Relaxed crystal structures

Mg2SnO4 (P4122), relaxed in HSE06:
{"group": "P4_122", "cell": {"a": 6.108, "c": 8.625}, "sites": [["Mg", "4a", 0, 0.2327, 0], ["Sn", "4b", 0.5, 0.2347, 0], ["Mg", "4c", 0.251, 0.251, 0.375], ["O", "8d", 0.986, 0.254, 0.2425], ["O", "8d", 0.5217, 0.256, 0.2399]]}

PbMg2O4 (P4122), relaxed in HSE06:
{"group": "P4_122", "cell": {"a": 6.219, "c": 8.805}, "sites": [["Mg", "4a", 0, 0.2271, 0], ["Pb", "4b", 0.5, 0.2269, 0], ["Mg", "4c", 0.2511, 0.2511, 0.375], ["O", "8d", 0.9954, 0.2441, 0.2385], ["O", "8d", 0.5236, 0.2472, 0.2467]]}

Mg2SnO4 (Fd-3m), relaxed in HSE06:
{"group": "Fd-3m", "origin": 2, "cell": {"a": 8.568}, "sites": [["Sn", "8a", 0.125, 0.125, 0.125], ["Mg", "16d", 0.5, 0.5, 0.5], ["O", "32e", 0.2571, 0.2571, 0.2571]]}

Ra2PbO4 (I4/mmm), relaxed in HSE06:
{"group": "I4/mmm", "cell": {"a": 4.367, "c": 13.587}, "sites": [["Pb", "2a", 0, 0, 0], ["Ra", "4e", 0, 0, 0.356], ["O", "4c", 0, 0.5, 0], ["O", "4e", 0, 0, 0.1573]]}

Ra2SnO4 (I4/mmm), relaxed in HSE06:
{"group": "I4/mmm", "cell": {"a": 4.206, "c": 13.687}, "sites": [["Sn", "2a", 0, 0, 0], ["Ra", "4e", 0, 0, 0.3546], ["O", "4c", 0, 0.5, 0], ["O", "4e", 0, 0, 0.15]]}

Mg2SnO4 (Imma), relaxed in HSE06:
{"group": "Imma", "cell": {"a": 6.041, "b": 6.206, "c": 8.593}, "sites": [["Sn", "4a", 0, 0, 0], ["Mg", "4d", 0.25, 0.25, 0.75], ["Mg", "4e", 0, 0.25, 0.3627], ["O", "8h", 0, 0.9821, 0.235], ["O", "8i", 0.2325, 0.25, 0.9967]]}

Mg2SnO4 (Pnma), relaxed in HSE06:
{"group": "Pnma", "cell": {"a": 10.306, "b": 6.118, "c": 5.196}, "sites": [["Mg", "4a", 0, 0, 0], ["Mg", "4c", 0.2758, 0.25, 0.9865], ["Sn", "4c", 0.1054, 0.25, 0.4535], ["O", "4c", 0.0906, 0.25, 0.8213], ["O", "4c", 0.4353, 0.25, 0.2251], ["O", "8d", 0.1694, 0.0044, 0.249]]}
